Relaxed surfaces of Y5HfN6 (C2/m)

Miller indices refer to the conventional cell with roughly a = 5.9 Å, b = 10.3 Å, c = 5.9 Å, beta = 109.5°. A slab's termination, or an adsorbate's site, needn't be the most stable one. Unless it was free, the lattice is the bulk crystal's, which may come from another functional.

A (131) slab (4 Hf, 24 N and 20 Y atoms), relaxed in RPBE with the first 24 atoms held:
48
Lattice="7.69 0 0 3.0699 9.2309 0 0 0 22.8151" pbc="T T F"
N 0.795 2.32 6.523
Y 6.149 3.115 6.54
Y 3.084 9.197 6.541
Y 3.076 1.544 6.552
N 3.88 3.975 6.556
Y 1.594 4.629 6.555
N 6.784 5.439 6.577
N 2.448 6.868 6.551
Y 7.633 7.674 6.553
N 5.347 8.336 6.56
N 5.367 0.764 6.676
Hf 4.61 6.152 6.744
N 4.616 6.156 8.844
N 7.586 0.038 8.899
Hf 5.39 0.775 8.879
N 3.175 1.504 8.881
Y 8.453 2.313 8.927
N 6.128 2.975 8.899
N 7.709 7.787 8.894
Y 3.838 3.826 8.964
N 9.223 4.615 8.996
Y 6.944 5.371 8.966
Y 9.972 6.927 8.957
Y 5.387 8.482 8.955
Y 7.666 0.015 11.341
N 5.386 0.771 11.313
Y 3.081 1.559 11.342
Y 4.603 6.134 11.349
Y 7.708 7.69 11.348
N 8.479 2.41 11.412
Y 6.155 3.073 11.377
N 3.745 3.882 11.432
Hf 9.218 4.612 11.423
N 7.023 5.347 11.412
N 2.281 6.828 11.417
N 5.373 8.46 11.463
N 1.554 4.622 13.636
Hf 5.382 8.462 13.563
Y 5.326 0.757 13.749
N 3.04 1.412 13.748
N 4.641 6.281 13.747
N 3.204 9.179 13.732
Y 0.769 2.272 13.768
N 6.123 3.068 13.786
Y 3.842 3.843 13.756
Y 6.907 5.417 13.764
Y 2.359 6.942 13.754
N 7.535 7.751 13.757

A (10-1) slab with O added as an adsorbate (4 Hf, 24 N, 1 O and 20 Y atoms), relaxed in RPBE with the first 24 atoms held:
49
Lattice="6.8779 0 0 0 10.3223 0 0 0 22.8122" pbc="T T F"
N 3.469 0 6.505
Y 1.716 1.761 6.541
Y 1.716 8.562 6.541
Y 5.155 1.71 6.553
N 0.09 3.544 6.554
N 3.342 3.54 6.573
Y 5.156 5.161 6.556
N 0.09 6.778 6.554
N 3.342 6.782 6.573
Y 5.155 8.613 6.553
N 6.849 0 6.668
Hf 1.717 5.161 6.737
N 1.724 5.161 8.837
Hf 0.008 0 8.892
Y 3.427 0 8.915
N 1.64 1.639 8.897
N 5.218 1.654 8.881
N 1.64 8.684 8.897
N 5.218 8.668 8.881
Y 3.454 3.433 8.963
Y 6.855 3.435 8.957
N 5.144 5.161 9.023
Y 3.454 6.889 8.963
Y 6.855 6.888 8.957
N 0.012 10.315 11.246
N 3.521 6.795 11.347
N 3.402 0.003 11.446
Y 1.689 1.733 11.359
Y 5.168 1.734 11.362
N 3.469 3.505 11.379
N 6.839 3.488 11.399
Hf 5.14 5.213 11.448
N 6.795 6.811 11.386
Y 1.69 8.545 11.44
Y 5.167 8.568 11.393
Y 1.722 5.205 11.518
N 5.164 5.011 13.508
N 5.029 8.878 13.619
Hf 3.432 10.32 13.564
N 1.768 1.657 13.695
N 5.066 1.65 13.723
Y 6.867 0.008 13.799
Y 3.428 3.414 13.799
Y 6.867 3.438 13.78
N 1.832 8.777 13.787
N 1.676 5.105 13.861
Y 6.77 6.829 14.149
Y 3.604 6.949 14.19
O 5.224 6.86 15.551

A (10-1) slab with O added as an adsorbate (4 Hf, 24 N, 1 O and 20 Y atoms), relaxed in RPBE with the first 24 atoms held:
49
Lattice="6.8779 0 0 0 10.3223 0 0 0 22.8122" pbc="T T F"
N 3.469 0 6.505
Y 1.716 1.761 6.541
Y 1.716 8.562 6.541
Y 5.155 1.71 6.553
N 0.09 3.544 6.554
N 3.342 3.54 6.573
Y 5.156 5.161 6.556
N 0.09 6.778 6.554
N 3.342 6.782 6.573
Y 5.155 8.613 6.553
N 6.849 0 6.668
Hf 1.717 5.161 6.737
N 1.724 5.161 8.837
Hf 0.008 0 8.892
Y 3.427 0 8.915
N 1.64 1.639 8.897
N 5.218 1.654 8.881
N 1.64 8.684 8.897
N 5.218 8.668 8.881
Y 3.454 3.433 8.963
Y 6.855 3.435 8.957
N 5.144 5.161 9.023
Y 3.454 6.889 8.963
Y 6.855 6.888 8.957
N 0.022 0 11.089
Y 1.712 1.671 11.397
Y 5.196 1.676 11.42
N 3.494 3.509 11.396
N 6.764 3.526 11.401
Y 1.692 5.161 11.405
Hf 5.118 5.161 11.43
N 3.494 6.813 11.396
N 6.764 6.796 11.401
Y 5.196 8.647 11.42
Y 1.712 8.652 11.397
N 3.472 0 11.491
N 1.62 1.872 13.626
N 5.091 5.161 13.593
N 1.62 8.45 13.626
N 5.065 1.69 13.832
Y 3.371 3.422 13.8
Y 6.823 3.437 13.764
N 1.66 5.161 13.766
Y 3.371 6.9 13.8
Y 6.823 6.886 13.764
N 5.065 8.632 13.832
Hf 3.745 0 13.909
Y 0.618 0 14.453
O 2.542 0 15.478

A (10-1) slab with O added as an adsorbate (4 Hf, 24 N, 1 O and 20 Y atoms), relaxed in RPBE with the first 24 atoms held:
49
Lattice="6.8779 0 0 0 10.3223 0 0 0 22.8122" pbc="T T F"
N 3.469 0 6.505
Y 1.716 1.761 6.541
Y 1.716 8.562 6.541
Y 5.155 1.71 6.553
N 0.09 3.544 6.554
N 3.342 3.54 6.573
Y 5.156 5.161 6.556
N 0.09 6.778 6.554
N 3.342 6.782 6.573
Y 5.155 8.613 6.553
N 6.849 0 6.668
Hf 1.717 5.161 6.737
N 1.724 5.161 8.837
Hf 0.008 0 8.892
Y 3.427 0 8.915
N 1.64 1.639 8.897
N 5.218 1.654 8.881
N 1.64 8.684 8.897
N 5.218 8.668 8.881
Y 3.454 3.433 8.963
Y 6.855 3.435 8.957
N 5.144 5.161 9.023
Y 3.454 6.889 8.963
Y 6.855 6.888 8.957
N 0.008 0 11.248
N 3.423 0 11.26
Y 1.733 1.67 11.394
Y 5.14 1.676 11.412
N 3.502 3.511 11.41
N 6.79 3.526 11.412
Y 1.717 5.161 11.425
Hf 5.148 5.161 11.448
N 3.502 6.812 11.41
N 6.79 6.796 11.412
Y 5.14 8.647 11.412
Y 1.733 8.652 11.394
N 5.147 5.161 13.613
N 1.71 1.716 13.708
N 5.137 1.678 13.749
N 1.71 8.606 13.708
N 5.137 8.644 13.749
Y 3.422 3.402 13.825
Y 6.869 3.421 13.775
N 1.707 5.161 13.773
Y 3.422 6.921 13.825
Y 6.869 6.901 13.775
Y 0.028 0 13.926
Hf 3.476 0 14.098
O 3.363 0 15.914

A (10-1) slab (4 Hf, 24 N and 20 Y atoms), relaxed in RPBE with the first 24 atoms held:
48
Lattice="6.8779 0 0 0 10.3223 0 0 0 22.8122" pbc="T T F"
N 3.469 0 6.505
Y 1.716 1.761 6.541
Y 1.716 8.562 6.541
Y 5.155 1.71 6.553
N 0.09 3.544 6.554
N 3.342 3.54 6.573
Y 5.156 5.161 6.556
N 0.09 6.778 6.554
N 3.342 6.782 6.573
Y 5.155 8.613 6.553
N 6.849 0 6.668
Hf 1.717 5.161 6.737
N 1.724 5.161 8.837
Hf 0.008 0 8.892
Y 3.427 0 8.915
N 1.64 1.639 8.897
N 5.218 1.654 8.881
N 1.64 8.684 8.897
N 5.218 8.668 8.881
Y 3.454 3.433 8.963
Y 6.855 3.435 8.957
N 5.144 5.161 9.023
Y 3.454 6.889 8.963
Y 6.855 6.888 8.957
N 0.003 0 11.284
Y 1.692 1.728 11.347
Y 1.693 8.594 11.346
Y 5.167 1.726 11.352
N 3.506 3.524 11.413
N 6.805 3.508 11.43
Y 1.718 5.161 11.39
Hf 5.139 5.16 11.413
N 3.506 6.8 11.414
N 6.807 6.815 11.431
Y 5.168 8.597 11.351
N 3.423 0.001 11.473
Hf 3.432 0.004 13.574
N 5.176 5.161 13.643
N 1.801 1.622 13.737
N 1.801 8.699 13.737
Y 6.869 -0.001 13.754
N 5.051 1.615 13.755
Y 3.428 3.405 13.768
Y 6.867 3.453 13.755
N 1.677 5.161 13.802
Y 3.432 6.921 13.768
Y 6.871 6.869 13.755
N 5.057 8.706 13.754

A (131) slab with H added as an adsorbate (1 H, 3 Hf, 18 N and 15 Y atoms), relaxed in RPBE with the first 23 atoms held:
37
Lattice="7.69 0 0 3.0699 9.2309 0 0 0 20.3827" pbc="T T F"
N 0.796 2.314 6.507
Y 6.151 3.112 6.542
Y 1.595 4.63 6.549
N 2.451 6.871 6.535
Y 3.079 9.201 6.543
Y 3.082 1.538 6.562
N 3.88 3.975 6.551
N 6.775 5.443 6.557
Y 7.632 7.68 6.561
N 5.347 8.339 6.569
N 5.366 0.763 6.683
Hf 4.606 6.159 6.743
Hf 5.384 0.77 8.941
N 3.176 1.506 8.93
Y 0.763 2.29 8.907
N 6.135 2.988 8.94
Y 3.864 3.82 8.947
Y 6.919 5.386 8.941
N 4.611 6.157 8.872
Y 9.974 6.952 8.936
N 7.703 7.784 8.943
N 7.593 0.035 8.953
Y 5.386 8.481 8.976
N 1.533 4.601 8.989
N 5.352 0.869 11.085
Hf 1.551 4.615 11.123
N 2.301 6.682 11.216
Y 3.068 1.56 11.345
N 8.478 2.409 11.302
Y 6.203 3.084 11.317
N 3.704 3.89 11.317
N 7.079 5.337 11.311
Y 4.563 6.141 11.352
N 5.339 8.447 11.367
Y 7.766 7.684 11.5
Y 10.698 9.218 11.472
H 9.257 8.487 13.081

A (131) slab with H added as an adsorbate (1 H, 3 Hf, 18 N and 15 Y atoms), relaxed in RPBE with the first 23 atoms held:
37
Lattice="7.69 0 0 3.0699 9.2309 0 0 0 20.3827" pbc="T T F"
N 0.796 2.314 6.507
Y 6.151 3.112 6.542
Y 1.595 4.63 6.549
N 2.451 6.871 6.535
Y 3.079 9.201 6.543
Y 3.082 1.538 6.562
N 3.88 3.975 6.551
N 6.775 5.443 6.557
Y 7.632 7.68 6.561
N 5.347 8.339 6.569
N 5.366 0.763 6.683
Hf 4.606 6.159 6.743
Hf 5.384 0.77 8.941
N 3.176 1.506 8.93
Y 0.763 2.29 8.907
N 6.135 2.988 8.94
Y 3.864 3.82 8.947
Y 6.919 5.386 8.941
N 4.611 6.157 8.872
Y 9.974 6.952 8.936
N 7.703 7.784 8.943
N 7.593 0.035 8.953
Y 5.386 8.481 8.976
N 9.22 4.619 8.894
N 5.397 0.78 11.181
Y 7.679 0.008 11.318
N 8.484 2.394 11.275
Y 6.222 3.098 11.335
N 3.699 3.903 11.305
N 6.959 5.362 11.271
N 2.274 6.817 11.292
N 5.352 8.462 11.344
Y 3.068 1.565 11.353
Hf 1.586 4.611 11.381
Y 4.573 6.145 11.364
Y 7.685 7.649 11.354
H 9.147 4.629 13.309

A (131) slab with OH added as an adsorbate (1 H, 3 Hf, 18 N, 1 O and 15 Y atoms), relaxed in RPBE with the first 23 atoms held:
38
Lattice="7.69 0 0 3.0699 9.2309 0 0 0 20.3827" pbc="T T F"
N 0.796 2.314 6.507
Y 6.151 3.112 6.542
Y 1.595 4.63 6.549
N 2.451 6.871 6.535
Y 3.079 9.201 6.543
Y 3.082 1.538 6.562
N 3.88 3.975 6.551
N 6.775 5.443 6.557
Y 7.632 7.68 6.561
N 5.347 8.339 6.569
N 5.366 0.763 6.683
Hf 4.606 6.159 6.743
Hf 5.384 0.77 8.941
N 3.176 1.506 8.93
Y 0.763 2.29 8.907
N 6.135 2.988 8.94
Y 3.864 3.82 8.947
Y 6.919 5.386 8.941
N 4.611 6.157 8.872
Y 9.974 6.952 8.936
N 7.703 7.784 8.943
N 7.593 0.035 8.953
Y 5.386 8.481 8.976
N 1.534 4.602 8.992
N 5.353 0.868 11.079
Hf 1.552 4.614 11.122
N 2.309 6.662 11.222
Y 3.07 1.562 11.345
N 8.479 2.405 11.305
Y 6.202 3.082 11.316
N 3.71 3.882 11.317
N 7.076 5.338 11.315
Y 4.573 6.134 11.341
N 5.337 8.446 11.37
Y 7.763 7.7 11.517
Y 10.695 9.226 11.498
O 9.221 8.539 13.233
H 9.594 7.792 13.729

A (131) slab with OH added as an adsorbate (1 H, 3 Hf, 18 N, 1 O and 15 Y atoms), relaxed in RPBE with the first 23 atoms held:
38
Lattice="7.69 0 0 3.0699 9.2309 0 0 0 20.3827" pbc="T T F"
N 0.796 2.314 6.507
Y 6.151 3.112 6.542
Y 1.595 4.63 6.549
N 2.451 6.871 6.535
Y 3.079 9.201 6.543
Y 3.082 1.538 6.562
N 3.88 3.975 6.551
N 6.775 5.443 6.557
Y 7.632 7.68 6.561
N 5.347 8.339 6.569
N 5.366 0.763 6.683
Hf 4.606 6.159 6.743
Hf 5.384 0.77 8.941
N 3.176 1.506 8.93
Y 0.763 2.29 8.907
N 6.135 2.988 8.94
Y 3.864 3.82 8.947
Y 6.919 5.386 8.941
N 4.611 6.157 8.872
Y 9.974 6.952 8.936
N 7.703 7.784 8.943
N 7.593 0.035 8.953
Y 5.386 8.481 8.976
N 1.538 4.617 8.99
N 5.354 0.796 11.131
Hf 1.544 4.611 11.125
N 8.516 2.487 11.264
Y 6.222 3.075 11.336
N 3.715 3.897 11.31
N 7.049 5.33 11.296
N 2.268 6.738 11.285
N 5.395 8.431 11.318
Y 3.08 1.567 11.35
Y 4.555 6.139 11.361
Y 7.69 7.672 11.356
Y 7.683 0.001 11.608
O 7.457 0.109 13.69
H 7.393 0.163 14.648

A (10-1) slab with H added as an adsorbate (1 H, 3 Hf, 18 N and 15 Y atoms), relaxed in RPBE with the first 23 atoms held:
37
Lattice="6.8779 0 0 0 10.3223 0 0 0 20.3802" pbc="T T F"
N 3.468 0 6.508
Y 1.716 1.749 6.544
N 0.092 3.541 6.543
Y 5.154 5.161 6.541
N 0.092 6.781 6.543
Y 1.716 8.573 6.544
Y 5.158 1.704 6.564
N 3.343 3.54 6.557
N 3.343 6.783 6.557
Y 5.158 8.618 6.564
N 6.851 0 6.676
Hf 1.715 5.161 6.732
Y 3.434 0 8.94
Hf 6.873 0 8.94
N 1.648 1.651 8.949
N 5.22 1.651 8.931
Y 3.434 3.411 8.94
Y 6.873 3.414 8.94
N 1.723 5.161 8.855
Y 3.434 6.912 8.94
Y 6.873 6.908 8.94
N 1.648 8.671 8.949
N 5.22 8.671 8.931
N 5.133 5.17 9.001
Hf 5.161 5.159 11.128
N 0.013 10.223 11.088
N 6.748 3.663 11.22
N 3.54 3.558 11.325
N 3.499 6.811 11.291
N 6.781 6.803 11.314
Y 1.705 8.609 11.317
Y 5.152 8.586 11.341
N 3.398 0.011 11.378
Y 1.711 5.167 11.35
Y 1.661 1.667 11.475
Y 5.226 1.773 11.512
H 0.045 1.704 13.084

A (10-1) slab with H added as an adsorbate (1 H, 3 Hf, 18 N and 15 Y atoms), relaxed in RPBE with the first 23 atoms held:
37
Lattice="6.8779 0 0 0 10.3223 0 0 0 20.3802" pbc="T T F"
N 3.468 0 6.508
Y 1.716 1.749 6.544
N 0.092 3.541 6.543
Y 5.154 5.161 6.541
N 0.092 6.781 6.543
Y 1.716 8.573 6.544
Y 5.158 1.704 6.564
N 3.343 3.54 6.557
N 3.343 6.783 6.557
Y 5.158 8.618 6.564
N 6.851 0 6.676
Hf 1.715 5.161 6.732
Y 3.434 0 8.94
Hf 6.873 0 8.94
N 1.648 1.651 8.949
N 5.22 1.651 8.931
Y 3.434 3.411 8.94
Y 6.873 3.414 8.94
N 1.723 5.161 8.855
Y 3.434 6.912 8.94
Y 6.873 6.908 8.94
N 1.648 8.671 8.949
N 5.22 8.671 8.931
N 5.149 5.161 8.944
N 6.866 0 11.181
Y 1.712 1.713 11.32
N 3.423 3.433 11.267
N 6.779 3.556 11.314
N 6.778 6.767 11.314
N 3.425 6.888 11.268
Y 1.711 8.61 11.32
N 3.406 0 11.35
Y 5.126 1.747 11.355
Y 1.795 5.161 11.395
Hf 5.29 5.164 11.36
Y 5.125 8.579 11.354
H 4.973 5.161 13.273

A (10-1) slab with OH added as an adsorbate (1 H, 3 Hf, 18 N, 1 O and 15 Y atoms), relaxed in RPBE with the first 23 atoms held:
38
Lattice="6.8779 0 0 0 10.3223 0 0 0 20.3802" pbc="T T F"
N 3.468 0 6.508
Y 1.716 1.749 6.544
N 0.092 3.541 6.543
Y 5.154 5.161 6.541
N 0.092 6.781 6.543
Y 1.716 8.573 6.544
Y 5.158 1.704 6.564
N 3.343 3.54 6.557
N 3.343 6.783 6.557
Y 5.158 8.618 6.564
N 6.851 0 6.676
Hf 1.715 5.161 6.732
Y 3.434 0 8.94
Hf 6.873 0 8.94
N 1.648 1.651 8.949
N 5.22 1.651 8.931
Y 3.434 3.411 8.94
Y 6.873 3.414 8.94
N 1.723 5.161 8.855
Y 3.434 6.912 8.94
Y 6.873 6.908 8.94
N 1.648 8.671 8.949
N 5.22 8.671 8.931
N 5.133 5.171 9.002
Hf 5.16 5.164 11.126
N 0.013 10.222 11.08
N 6.751 3.688 11.224
N 3.541 3.556 11.33
Y 1.714 5.171 11.338
N 3.504 6.812 11.29
N 6.784 6.812 11.313
Y 1.705 8.61 11.316
Y 5.153 8.587 11.341
N 3.398 0.013 11.375
Y 1.653 1.659 11.499
Y 5.224 1.76 11.528
O 0.026 1.644 13.236
H 0.029 2.476 13.738

A (10-1) slab with OH added as an adsorbate (1 H, 3 Hf, 18 N, 1 O and 15 Y atoms), relaxed in RPBE with the first 23 atoms held:
38
Lattice="6.8779 0 0 0 10.3223 0 0 0 20.3802" pbc="T T F"
N 3.468 0 6.508
Y 1.716 1.749 6.544
N 0.092 3.541 6.543
Y 5.154 5.161 6.541
N 0.092 6.781 6.543
Y 1.716 8.573 6.544
Y 5.158 1.704 6.564
N 3.343 3.54 6.557
N 3.343 6.783 6.557
Y 5.158 8.618 6.564
N 6.851 0 6.676
Hf 1.715 5.161 6.732
Y 3.434 0 8.94
Hf 6.873 0 8.94
N 1.648 1.651 8.949
N 5.22 1.651 8.931
Y 3.434 3.411 8.94
Y 6.873 3.414 8.94
N 1.723 5.161 8.855
Y 3.434 6.912 8.94
Y 6.873 6.908 8.94
N 1.648 8.671 8.949
N 5.22 8.671 8.931
N 5.141 5.155 9.004
N 6.867 0.026 11.145
Hf 5.152 5.185 11.131
N 3.449 0.021 11.322
Y 1.71 1.705 11.325
Y 5.15 1.738 11.344
N 3.492 3.514 11.299
N 6.804 3.521 11.315
N 3.564 6.747 11.277
N 6.729 6.715 11.267
Y 1.708 5.159 11.371
Y 5.175 8.578 11.365
Y 1.727 8.639 11.605
O 1.496 8.546 13.687
H 1.385 8.446 14.637

A (10-1) slab (5 Hf, 30 N and 25 Y atoms), relaxed in r2SCAN:
60
Lattice="6.8141 0 0 0 10.2267 0 0 0 25.1588" pbc="T T F"
N 3.435 0 7.778
Y 1.702 1.735 7.79
Y 5.112 1.692 7.804
N 0.093 3.512 7.813
N 3.316 3.507 7.83
Y 5.111 5.113 7.799
N 0.093 6.715 7.813
N 3.316 6.72 7.83
Y 1.702 8.492 7.79
Y 5.112 8.535 7.804
N 6.792 0 7.928
Hf 1.703 5.113 7.985
Hf 0.01 0 10.149
N 1.628 1.623 10.132
N 5.175 1.635 10.113
N 1.712 5.113 10.057
N 1.628 8.603 10.132
N 5.175 8.591 10.113
Y 3.399 0 10.17
Y 3.423 3.392 10.194
Y 6.796 3.393 10.194
N 5.098 5.113 10.249
Y 3.423 6.834 10.194
Y 6.796 6.833 10.194
N 0.007 0 12.459
Y 1.699 1.695 12.579
Y 5.106 1.69 12.579
N 3.478 3.494 12.575
N 6.735 3.494 12.584
Y 1.699 5.113 12.579
Hf 5.106 5.113 12.579
N 3.478 6.733 12.575
N 6.735 6.733 12.584
Y 1.699 8.532 12.579
Y 5.106 8.537 12.579
N 3.391 0 12.7
N 5.115 5.113 14.91
Y -0.001 0 14.989
Hf 3.388 0 15.01
N 1.771 1.623 15.026
N 5.038 1.635 15.046
Y 3.416 3.393 14.965
Y 6.789 3.392 14.965
Y 3.416 6.833 14.965
Y 6.789 6.834 14.965
N 1.771 8.603 15.026
N 5.038 8.591 15.046
N 1.687 5.113 15.102
N 3.421 0 17.231
Hf 1.695 5.113 17.174
N 0.083 3.507 17.328
N 3.306 3.512 17.346
N 0.083 6.72 17.328
N 3.306 6.715 17.346
N 6.777 0 17.381
Y 1.697 1.735 17.369
Y 5.1 1.692 17.355
Y 5.102 5.113 17.36
Y 1.697 8.492 17.369
Y 5.1 8.535 17.355

A (11-1) slab (3 Hf, 18 N and 15 Y atoms), relaxed in r2SCAN with the first 14 atoms held:
36
Lattice="5.9042 0 0 1.9677 6.5238 0 0 0 28.3761" pbc="T T F"
Y 3.936 2.371 12.007
Y 4.926 5.632 12.01
N 5.953 3.556 12.634
N 4.872 0.297 12.833
Y 0.984 1.481 13.46
Y 1.962 4.745 13.457
N 3.001 2.576 14.229
N 4.033 5.975 14.216
Hf 3.936 0.591 14.913
Y 4.92 3.852 14.913
N 5.807 1.729 15.611
N 6.839 5.129 15.597
Y 1.974 2.96 16.369
Y 2.952 6.224 16.366
Y 6.287 1.748 7.741
N 3.122 6.404 8.494
N 1.974 2.841 8.665
Y 3.798 4.229 9.008
Y 3.026 0.859 9.213
N 5.085 2.146 9.68
N 5.891 5.224 9.961
Hf 6.856 3.361 10.483
Y 1.977 6.517 10.515
N 2.857 4.406 11.171
N 1.991 1.214 11.283
N 3.001 0.896 17.101
N 3.862 4.146 17.163
Y 4.963 2.008 17.895
Y 5.957 5.371 17.861
N 2.096 6.426 18.507
N 6.887 3.315 18.792
Hf 2.99 4.46 19.039
Y 2.085 1.117 19.363
N 3.836 2.656 19.847
N 4.651 5.463 19.847
Y 5.523 3.691 20.675
